Relaxed crystal structures

PrNiHg (Cmcm), relaxed in r2SCAN:
{"group": "Cmcm", "cell": {"a": 3.947, "b": 16.778, "c": 4.001}, "sites": [["Pr", "4c", 0, 0.0987, 0.25], ["Ni", "4c", 0, 0.4607, 0.25], ["Hg", "4c", 0, 0.297, 0.25]]}

PrNiHg (P-62m), relaxed in r2SCAN:
{"group": "P-62m", "cell": {"a": 7.504, "c": 3.923}, "sites": [["Pr", "3f", 0.4062, 0, 0], ["Ni", "1a", 0, 0, 0], ["Ni", "2d", "1/3", "2/3", 0.5], ["Hg", "3g", 0.7479, 0, 0.5]]}

PrPtBi (F-43m), relaxed in r2SCAN:
{"group": "F-43m", "cell": {"a": 6.873}, "sites": [["Pr", "4a", 0, 0, 0], ["Pt", "4c", 0.25, 0.25, 0.25], ["Bi", "4b", 0.5, 0.5, 0.5]]}

PrPdBi (F-43m), relaxed in r2SCAN:
{"group": "F-43m", "cell": {"a": 6.856}, "sites": [["Pr", "4a", 0, 0, 0], ["Pd", "4c", 0.25, 0.25, 0.25], ["Bi", "4b", 0.5, 0.5, 0.5]]}

LiPrSb (P4/nmm), relaxed in r2SCAN:
{"group": "P4/nmm", "origin": 2, "cell": {"a": 4.474, "c": 7.623}, "sites": [["Li", "2a", 0.75, 0.25, 0], ["Pr", "2c", 0.25, 0.25, 0.3427], ["Sb", "2c", 0.25, 0.25, 0.771]]}

LiPrSb (Pnma), relaxed in r2SCAN:
{"group": "Pnma", "cell": {"a": 7.751, "b": 4.614, "c": 8.407}, "sites": [["Pr", "4c", 0.0075, 0.25, 0.6985], ["Li", "4c", 0.1677, 0.25, 0.0743], ["Sb", "4c", 0.2781, 0.25, 0.4034]]}
